Relaxed surfaces of B2O3 (P3121)

Miller indices refer to the conventional cell with roughly a = 4.3 Å, c = 8.3 Å. A slab's termination, or an adsorbate's site, needn't be the most stable one. Unless it was free, the lattice is the bulk crystal's, which may come from another functional.

A (01-11) slab (18 B and 27 O atoms), relaxed in r2SCAN:
45
Lattice="4.3459 0 0 -2.1729 9.2028 0 0 0 22.4381" pbc="T T F"
O -0.337 7.657 6.592
O -0.407 5.3 6.866
B 0.231 6.511 7.042
O 0.435 0.247 7.072
B -0.043 1.453 7.43
O 2.94 1.622 7.36
B -0.902 8.492 7.524
O 0.766 2.527 7.733
B 2.139 2.646 7.757
O 1.323 6.569 7.891
B -0.659 4.659 8.051
O 2.621 3.834 8.208
O -0.648 8.237 8.862
B 1.026 6.003 9.1
O 0.007 5.077 9.192
O 4.236 0.331 9.94
B -1.254 8.63 10.024
O 1.714 6.399 10.2
O 2.553 1.822 10.531
B 3.585 1.021 10.919
O 0.695 3.133 11.029
B 2.061 2.984 11.066
O -0.739 8.187 11.219
O 2.868 4.039 11.409
B -0.112 4.188 11.372
B 1.412 6.152 11.519
O 0.38 5.35 11.908
O 3.887 0.773 12.238
B -1.254 7.745 12.414
O 2.063 6.841 12.498
O 2.18 2.095 13.246
B 3.199 1.169 13.338
O -0.648 8.138 13.576
O 0.448 3.338 14.23
B 1.514 2.513 14.388
O 3.496 0.603 14.547
B -0.034 4.526 14.681
O 2.939 4.645 14.705
B -0.902 7.883 14.914
B 2.13 5.719 15.008
O 0.767 5.55 15.078
B 2.404 0.661 15.396
O 2.608 6.925 15.366
O 1.766 1.872 15.572
O -0.337 8.718 15.846

A (01-11) slab with H2O added as an adsorbate (36 B, 2 H and 55 O atoms), relaxed in r2SCAN with the first 60 atoms held:
93
Lattice="8.6917 0 0 -2.1729 9.2028 0 0 0 22.4381" pbc="T T F"
O -0.337 7.657 5.342
O 4.009 7.657 5.342
O -0.407 5.3 5.616
O 3.939 5.3 5.616
O 0.435 0.247 5.822
O 4.781 0.247 5.822
B 0.231 6.511 5.792
B 4.577 6.511 5.792
O 2.94 1.622 6.11
O 7.286 1.622 6.11
B -0.043 1.453 6.18
B 4.303 1.453 6.18
B -0.902 8.492 6.274
B 3.444 8.492 6.274
O 0.766 2.527 6.483
O 5.112 2.527 6.483
B 2.139 2.646 6.507
B 6.484 2.646 6.507
O 1.323 6.569 6.641
O 5.669 6.569 6.641
B -0.659 4.659 6.801
B 3.687 4.659 6.801
O 2.621 3.834 6.958
O 6.967 3.834 6.958
O -0.648 8.237 7.612
O 3.698 8.237 7.612
O 0.007 5.077 7.942
O 4.353 5.077 7.942
B 1.026 6.003 7.85
B 5.372 6.003 7.85
O 4.236 0.331 8.69
O 8.582 0.331 8.69
B -1.254 8.63 8.774
B 3.092 8.63 8.774
O 1.714 6.399 8.95
O 6.06 6.399 8.95
O 2.553 1.822 9.281
O 6.899 1.822 9.281
B 3.585 1.021 9.669
B 7.93 1.021 9.669
B 2.061 2.984 9.816
B 6.407 2.984 9.816
O 0.695 3.133 9.779
O 5.041 3.133 9.779
O -0.739 8.187 9.969
O 3.607 8.187 9.969
B -0.112 4.188 10.122
B 4.234 4.188 10.122
O 2.868 4.039 10.159
O 7.214 4.039 10.159
B 1.412 6.152 10.269
B 5.758 6.152 10.269
O 0.38 5.35 10.658
O 4.726 5.35 10.658
O 3.887 0.773 10.988
O 8.233 0.773 10.988
O 2.063 6.841 11.248
O 6.409 6.841 11.248
B -1.254 7.745 11.164
B 3.092 7.745 11.164
O 2.134 2.017 12.031
O 6.545 2.111 12.019
B 3.181 1.117 12.104
B 7.559 1.177 12.09
O 3.715 8.114 12.329
O -0.635 8.162 12.308
O 4.814 3.355 13.012
B 5.858 2.514 13.144
O 0.445 3.27 13.072
B 1.528 2.435 13.207
O 3.582 0.601 13.283
O 7.839 0.592 13.3
B 4.337 4.566 13.406
O 2.969 4.687 13.396
B -0.019 4.481 13.461
O 7.299 4.637 13.484
B 2.133 5.72 13.733
B 6.514 5.744 13.747
B -0.853 7.927 13.657
B 3.448 7.861 13.656
O 0.783 5.524 13.822
O 5.141 5.589 13.801
B 6.757 0.633 14.137
O 2.59 6.934 14.132
O 6.994 6.948 14.092
O 6.076 1.829 14.335
B 2.65 0.684 14.374
O 1.88 1.895 14.393
O -0.266 8.703 14.598
O 4.015 8.693 14.608
H 4.471 1.201 15.356
O 3.647 0.765 15.663
H 1.726 9.055 15.868

A (01-11) slab with H2O added as an adsorbate (36 B, 2 H and 55 O atoms), relaxed in r2SCAN with the first 60 atoms held:
93
Lattice="8.6917 0 0 -2.1729 9.2028 0 0 0 22.4381" pbc="T T F"
O -0.337 7.657 5.342
O 4.009 7.657 5.342
O -0.407 5.3 5.616
O 3.939 5.3 5.616
O 0.435 0.247 5.822
O 4.781 0.247 5.822
B 0.231 6.511 5.792
B 4.577 6.511 5.792
O 2.94 1.622 6.11
O 7.286 1.622 6.11
B -0.043 1.453 6.18
B 4.303 1.453 6.18
B -0.902 8.492 6.274
B 3.444 8.492 6.274
O 0.766 2.527 6.483
O 5.112 2.527 6.483
B 2.139 2.646 6.507
B 6.484 2.646 6.507
O 1.323 6.569 6.641
O 5.669 6.569 6.641
B -0.659 4.659 6.801
B 3.687 4.659 6.801
O 2.621 3.834 6.958
O 6.967 3.834 6.958
O -0.648 8.237 7.612
O 3.698 8.237 7.612
O 0.007 5.077 7.942
O 4.353 5.077 7.942
B 1.026 6.003 7.85
B 5.372 6.003 7.85
O 4.236 0.331 8.69
O 8.582 0.331 8.69
B -1.254 8.63 8.774
B 3.092 8.63 8.774
O 1.714 6.399 8.95
O 6.06 6.399 8.95
O 2.553 1.822 9.281
O 6.899 1.822 9.281
B 3.585 1.021 9.669
B 7.93 1.021 9.669
B 2.061 2.984 9.816
B 6.407 2.984 9.816
O 0.695 3.133 9.779
O 5.041 3.133 9.779
O -0.739 8.187 9.969
O 3.607 8.187 9.969
B -0.112 4.188 10.122
B 4.234 4.188 10.122
O 2.868 4.039 10.159
O 7.214 4.039 10.159
B 1.412 6.152 10.269
B 5.758 6.152 10.269
O 0.38 5.35 10.658
O 4.726 5.35 10.658
O 3.887 0.773 10.988
O 8.233 0.773 10.988
O 2.063 6.841 11.248
O 6.409 6.841 11.248
B -1.254 7.745 11.164
B 3.092 7.745 11.164
O 6.554 2.128 11.992
B 3.192 1.12 12.113
B 7.552 1.18 12.083
O 2.146 2.021 12.051
O 3.705 8.127 12.331
O -0.635 8.162 12.307
O 4.82 3.389 12.948
B 5.885 2.575 13.116
O 0.459 3.274 13.101
B 1.546 2.44 13.231
O 3.593 0.597 13.294
O 7.807 0.587 13.296
B 4.339 4.577 13.399
O 2.97 4.7 13.407
B -0.011 4.489 13.467
O 7.306 4.644 13.471
B 2.136 5.735 13.741
B 6.513 5.743 13.748
B -0.87 7.93 13.651
B 3.404 7.909 13.653
O 0.785 5.539 13.826
O 5.143 5.587 13.822
B 6.727 0.714 14.129
O 6.986 6.95 14.093
O 2.592 6.952 14.142
O 6.132 1.942 14.319
B 2.659 0.68 14.379
O 1.907 1.9 14.416
O -0.302 8.718 14.591
O 3.9 8.809 14.602
H 4.541 0.404 15.383
O 3.637 0.653 15.688
H 1.145 9.12 16.229

A (01-11) slab with NH3 added as an adsorbate (36 B, 3 H, 1 N and 54 O atoms), relaxed in r2SCAN with the first 60 atoms held:
94
Lattice="8.6917 0 0 -2.1729 9.2028 0 0 0 22.4381" pbc="T T F"
O -0.337 7.657 5.342
O 4.009 7.657 5.342
O -0.407 5.3 5.616
O 3.939 5.3 5.616
O 0.435 0.247 5.822
O 4.781 0.247 5.822
B 0.231 6.511 5.792
B 4.577 6.511 5.792
O 2.94 1.622 6.11
O 7.286 1.622 6.11
B -0.043 1.453 6.18
B 4.303 1.453 6.18
B -0.902 8.492 6.274
B 3.444 8.492 6.274
O 0.766 2.527 6.483
O 5.112 2.527 6.483
B 2.139 2.646 6.507
B 6.484 2.646 6.507
O 1.323 6.569 6.641
O 5.669 6.569 6.641
B -0.659 4.659 6.801
B 3.687 4.659 6.801
O 2.621 3.834 6.958
O 6.967 3.834 6.958
O -0.648 8.237 7.612
O 3.698 8.237 7.612
O 0.007 5.077 7.942
O 4.353 5.077 7.942
B 1.026 6.003 7.85
B 5.372 6.003 7.85
O 4.236 0.331 8.69
O 8.582 0.331 8.69
B -1.254 8.63 8.774
B 3.092 8.63 8.774
O 1.714 6.399 8.95
O 6.06 6.399 8.95
O 2.553 1.822 9.281
O 6.899 1.822 9.281
B 3.585 1.021 9.669
B 7.93 1.021 9.669
B 2.061 2.984 9.816
B 6.407 2.984 9.816
O 0.695 3.133 9.779
O 5.041 3.133 9.779
O -0.739 8.187 9.969
O 3.607 8.187 9.969
B -0.112 4.188 10.122
B 4.234 4.188 10.122
O 2.868 4.039 10.159
O 7.214 4.039 10.159
B 1.412 6.152 10.269
B 5.758 6.152 10.269
O 0.38 5.35 10.658
O 4.726 5.35 10.658
O 3.887 0.773 10.988
O 8.233 0.773 10.988
O 2.063 6.841 11.248
O 6.409 6.841 11.248
B -1.254 7.745 11.164
B 3.092 7.745 11.164
O 2.136 2.012 12.035
O 6.544 2.116 12.007
B 3.185 1.113 12.113
B 7.557 1.18 12.085
O 3.713 8.121 12.328
O -0.635 8.165 12.305
O 4.816 3.366 12.998
B 5.873 2.538 13.136
O 0.446 3.284 13.055
B 1.529 2.445 13.203
O 3.589 0.606 13.295
O 7.833 0.597 13.296
B -0.016 4.496 13.44
B 4.339 4.577 13.388
O 2.97 4.702 13.382
O 7.302 4.655 13.459
B 2.136 5.736 13.722
B 6.513 5.757 13.731
B -0.87 7.947 13.653
B 3.439 7.884 13.655
O 0.786 5.536 13.813
O 5.141 5.597 13.793
B 6.751 0.666 14.135
O 2.595 6.946 14.136
O 6.985 6.959 14.09
O 6.117 1.883 14.334
B 2.665 0.701 14.404
O 1.882 1.93 14.399
O -0.308 8.735 14.593
O 3.992 8.732 14.604
H 4.322 1.501 15.591
N 3.618 0.774 15.713
H 1.949 9.097 15.803
H 3.074 0.946 16.55

A (01-11) slab (36 B and 54 O atoms), relaxed in r2SCAN with the first 60 atoms held:
90
Lattice="8.6917 0 0 -2.1729 9.2028 0 0 0 22.4381" pbc="T T F"
O -0.337 7.657 5.342
O 4.009 7.657 5.342
O -0.407 5.3 5.616
O 3.939 5.3 5.616
O 0.435 0.247 5.822
O 4.781 0.247 5.822
B 0.231 6.511 5.792
B 4.577 6.511 5.792
O 2.94 1.622 6.11
O 7.286 1.622 6.11
B -0.043 1.453 6.18
B 4.303 1.453 6.18
B -0.902 8.492 6.274
B 3.444 8.492 6.274
O 0.766 2.527 6.483
O 5.112 2.527 6.483
B 2.139 2.646 6.507
B 6.484 2.646 6.507
O 1.323 6.569 6.641
O 5.669 6.569 6.641
B -0.659 4.659 6.801
B 3.687 4.659 6.801
O 2.621 3.834 6.958
O 6.967 3.834 6.958
O -0.648 8.237 7.612
O 3.698 8.237 7.612
O 0.007 5.077 7.942
O 4.353 5.077 7.942
B 1.026 6.003 7.85
B 5.372 6.003 7.85
O 4.236 0.331 8.69
O 8.582 0.331 8.69
B -1.254 8.63 8.774
B 3.092 8.63 8.774
O 1.714 6.399 8.95
O 6.06 6.399 8.95
O 2.553 1.822 9.281
O 6.899 1.822 9.281
B 3.585 1.021 9.669
B 7.93 1.021 9.669
B 2.061 2.984 9.816
B 6.407 2.984 9.816
O 0.695 3.133 9.779
O 5.041 3.133 9.779
O -0.739 8.187 9.969
O 3.607 8.187 9.969
B -0.112 4.188 10.122
B 4.234 4.188 10.122
O 2.868 4.039 10.159
O 7.214 4.039 10.159
B 1.412 6.152 10.269
B 5.758 6.152 10.269
O 0.38 5.35 10.658
O 4.726 5.35 10.658
O 3.887 0.773 10.988
O 8.233 0.773 10.988
O 2.063 6.841 11.248
O 6.409 6.841 11.248
B -1.254 7.745 11.164
B 3.092 7.745 11.164
O 2.173 2.087 11.998
O 6.524 2.094 11.995
B 3.196 1.164 12.088
B 7.542 1.167 12.087
O -0.65 8.138 12.326
O 3.696 8.14 12.326
O 0.444 3.331 12.986
O 4.79 3.336 12.976
B 1.509 2.504 13.141
B 5.856 2.511 13.135
O 3.495 0.598 13.298
O 7.839 0.6 13.297
B -0.039 4.519 13.435
B 4.308 4.522 13.432
O 2.935 4.64 13.46
O 7.281 4.637 13.465
B -0.903 7.878 13.664
B 3.44 7.882 13.664
O 0.763 5.547 13.824
O 5.109 5.547 13.828
B 2.127 5.716 13.757
B 6.473 5.714 13.762
B 2.404 0.653 14.147
B 6.746 0.659 14.145
O 2.605 6.923 14.111
O 6.951 6.922 14.114
O 1.765 1.864 14.325
O 6.106 1.87 14.32
O -0.334 8.709 14.598
O 4.005 8.716 14.597

A (01-11) slab (36 B and 54 O atoms), relaxed in HSE06+D4 with the first 60 atoms held:
90
Lattice="8.6917 0 0 -2.1729 9.2028 0 0 0 22.4381" pbc="T T F"
O -0.337 7.657 5.342
O 4.009 7.657 5.342
O -0.407 5.3 5.616
O 3.939 5.3 5.616
O 0.435 0.247 5.822
O 4.781 0.247 5.822
B 0.231 6.511 5.792
B 4.577 6.511 5.792
O 2.94 1.622 6.11
O 7.286 1.622 6.11
B -0.043 1.453 6.18
B 4.303 1.453 6.18
B -0.902 8.492 6.274
B 3.444 8.492 6.274
O 0.766 2.527 6.483
O 5.112 2.527 6.483
B 2.139 2.646 6.507
B 6.484 2.646 6.507
O 1.323 6.569 6.641
O 5.669 6.569 6.641
B -0.659 4.659 6.801
B 3.687 4.659 6.801
O 2.621 3.834 6.958
O 6.967 3.834 6.958
O -0.648 8.237 7.612
O 3.698 8.237 7.612
O 0.007 5.077 7.942
O 4.353 5.077 7.942
B 1.026 6.003 7.85
B 5.372 6.003 7.85
O 4.236 0.331 8.69
O 8.582 0.331 8.69
B -1.254 8.63 8.774
B 3.092 8.63 8.774
O 1.714 6.399 8.95
O 6.06 6.399 8.95
O 2.553 1.822 9.281
O 6.899 1.822 9.281
B 3.585 1.021 9.669
B 7.93 1.021 9.669
B 2.061 2.984 9.816
B 6.407 2.984 9.816
O 0.695 3.133 9.779
O 5.041 3.133 9.779
O -0.739 8.187 9.969
O 3.607 8.187 9.969
B -0.112 4.188 10.122
B 4.234 4.188 10.122
O 2.868 4.039 10.159
O 7.214 4.039 10.159
B 1.412 6.152 10.269
B 5.758 6.152 10.269
O 0.38 5.35 10.658
O 4.726 5.35 10.658
O 3.887 0.773 10.988
O 8.233 0.773 10.988
O 2.063 6.841 11.248
O 6.409 6.841 11.248
B -1.254 7.745 11.164
B 3.092 7.745 11.164
O 2.186 2.1 11.988
O 6.532 2.1 11.988
B 3.196 1.17 12.081
B 7.542 1.17 12.081
O -0.648 8.137 12.321
O 3.698 8.137 12.321
O 0.46 3.343 12.969
O 4.806 3.343 12.969
B 1.521 2.517 13.126
B 5.867 2.517 13.126
O 3.488 0.603 13.287
O 7.834 0.603 13.287
B -0.016 4.527 13.422
B 4.33 4.527 13.422
O 2.961 4.647 13.449
O 7.306 4.647 13.449
B -0.9 7.881 13.655
B 3.446 7.881 13.655
O 0.789 5.546 13.819
O 5.135 5.546 13.819
B 2.149 5.715 13.752
B 6.495 5.715 13.752
B 2.4 0.661 14.133
B 6.746 0.661 14.133
O 2.619 6.922 14.108
O 6.965 6.922 14.108
O 1.763 1.871 14.306
O 6.109 1.871 14.306
O -0.34 8.719 14.584
O 4.006 8.719 14.584

A (01-11) slab with H2O added as an adsorbate (36 B, 2 H and 55 O atoms), relaxed in HSE06+D4 with the first 60 atoms held:
93
Lattice="8.6917 0 0 -2.1729 9.2028 0 0 0 22.4381" pbc="T T F"
O -0.337 7.657 5.342
O 4.009 7.657 5.342
O -0.407 5.3 5.616
O 3.939 5.3 5.616
O 0.435 0.247 5.822
O 4.781 0.247 5.822
B 0.231 6.511 5.792
B 4.577 6.511 5.792
O 2.94 1.622 6.11
O 7.286 1.622 6.11
B -0.043 1.453 6.18
B 4.303 1.453 6.18
B -0.902 8.492 6.274
B 3.444 8.492 6.274
O 0.766 2.527 6.483
O 5.112 2.527 6.483
B 2.139 2.646 6.507
B 6.484 2.646 6.507
O 1.323 6.569 6.641
O 5.669 6.569 6.641
B -0.659 4.659 6.801
B 3.687 4.659 6.801
O 2.621 3.834 6.958
O 6.967 3.834 6.958
O -0.648 8.237 7.612
O 3.698 8.237 7.612
O 0.007 5.077 7.942
O 4.353 5.077 7.942
B 1.026 6.003 7.85
B 5.372 6.003 7.85
O 4.236 0.331 8.69
O 8.582 0.331 8.69
B -1.254 8.63 8.774
B 3.092 8.63 8.774
O 1.714 6.399 8.95
O 6.06 6.399 8.95
O 2.553 1.822 9.281
O 6.899 1.822 9.281
B 3.585 1.021 9.669
B 7.93 1.021 9.669
B 2.061 2.984 9.816
B 6.407 2.984 9.816
O 0.695 3.133 9.779
O 5.041 3.133 9.779
O -0.739 8.187 9.969
O 3.607 8.187 9.969
B -0.112 4.188 10.122
B 4.234 4.188 10.122
O 2.868 4.039 10.159
O 7.214 4.039 10.159
B 1.412 6.152 10.269
B 5.758 6.152 10.269
O 0.38 5.35 10.658
O 4.726 5.35 10.658
O 3.887 0.773 10.988
O 8.233 0.773 10.988
O 2.063 6.841 11.248
O 6.409 6.841 11.248
B -1.254 7.745 11.164
B 3.092 7.745 11.164
O 2.131 2.022 12.007
O 6.542 2.112 12.001
B 3.17 1.121 12.09
B 7.55 1.177 12.08
O 3.709 8.113 12.326
O -0.641 8.163 12.304
O 0.438 3.277 13.027
O 4.816 3.364 12.979
B 5.848 2.517 13.116
B 1.511 2.437 13.172
O 3.556 0.607 13.269
O 7.813 0.593 13.289
B -0.017 4.485 13.426
B 4.345 4.571 13.378
O 2.979 4.688 13.377
O 7.307 4.646 13.454
B -0.859 7.928 13.65
B 3.438 7.859 13.648
B 2.14 5.714 13.712
B 6.52 5.745 13.724
O 0.793 5.516 13.791
O 5.15 5.588 13.773
B 6.732 0.636 14.12
O 2.593 6.924 14.119
O 6.999 6.944 14.083
O 6.05 1.83 14.305
B 2.626 0.694 14.357
O 1.844 1.894 14.357
O -0.28 8.709 14.588
O 3.99 8.701 14.596
H 4.434 1.237 15.319
O 3.612 0.805 15.631
H 1.688 9.107 15.878

A (01-11) slab with NH3 added as an adsorbate (36 B, 3 H, 1 N and 54 O atoms), relaxed in HSE06+D4 with the first 60 atoms held:
94
Lattice="8.6917 0 0 -2.1729 9.2028 0 0 0 22.4381" pbc="T T F"
O -0.337 7.657 5.342
O 4.009 7.657 5.342
O -0.407 5.3 5.616
O 3.939 5.3 5.616
O 0.435 0.247 5.822
O 4.781 0.247 5.822
B 0.231 6.511 5.792
B 4.577 6.511 5.792
O 2.94 1.622 6.11
O 7.286 1.622 6.11
B -0.043 1.453 6.18
B 4.303 1.453 6.18
B -0.902 8.492 6.274
B 3.444 8.492 6.274
O 0.766 2.527 6.483
O 5.112 2.527 6.483
B 2.139 2.646 6.507
B 6.484 2.646 6.507
O 1.323 6.569 6.641
O 5.669 6.569 6.641
B -0.659 4.659 6.801
B 3.687 4.659 6.801
O 2.621 3.834 6.958
O 6.967 3.834 6.958
O -0.648 8.237 7.612
O 3.698 8.237 7.612
O 0.007 5.077 7.942
O 4.353 5.077 7.942
B 1.026 6.003 7.85
B 5.372 6.003 7.85
O 4.236 0.331 8.69
O 8.582 0.331 8.69
B -1.254 8.63 8.774
B 3.092 8.63 8.774
O 1.714 6.399 8.95
O 6.06 6.399 8.95
O 2.553 1.822 9.281
O 6.899 1.822 9.281
B 3.585 1.021 9.669
B 7.93 1.021 9.669
B 2.061 2.984 9.816
B 6.407 2.984 9.816
O 0.695 3.133 9.779
O 5.041 3.133 9.779
O -0.739 8.187 9.969
O 3.607 8.187 9.969
B -0.112 4.188 10.122
B 4.234 4.188 10.122
O 2.868 4.039 10.159
O 7.214 4.039 10.159
B 1.412 6.152 10.269
B 5.758 6.152 10.269
O 0.38 5.35 10.658
O 4.726 5.35 10.658
O 3.887 0.773 10.988
O 8.233 0.773 10.988
O 2.063 6.841 11.248
O 6.409 6.841 11.248
B -1.254 7.745 11.164
B 3.092 7.745 11.164
O 2.138 2.017 12.021
O 6.548 2.118 11.997
B 3.179 1.115 12.103
B 7.554 1.181 12.078
O 3.709 8.119 12.324
O -0.639 8.166 12.3
O 0.452 3.291 13.029
O 4.827 3.372 12.98
B 5.874 2.539 13.119
B 1.524 2.449 13.181
O 3.572 0.608 13.284
O 7.821 0.597 13.286
B -0.002 4.499 13.423
B 4.355 4.578 13.377
O 2.99 4.701 13.379
O 7.32 4.661 13.447
B -0.871 7.948 13.645
B 3.439 7.883 13.648
B 2.153 5.729 13.714
B 6.528 5.755 13.72
O 0.806 5.529 13.799
O 5.16 5.591 13.782
B 6.743 0.667 14.121
O 2.608 6.938 14.129
O 6.995 6.956 14.082
O 6.108 1.882 14.314
B 2.65 0.705 14.387
O 1.864 1.927 14.374
O -0.315 8.737 14.582
O 3.982 8.736 14.592
H 4.325 1.494 15.536
N 3.599 0.797 15.691
H 1.895 9.108 15.827
H 3.058 1.025 16.516
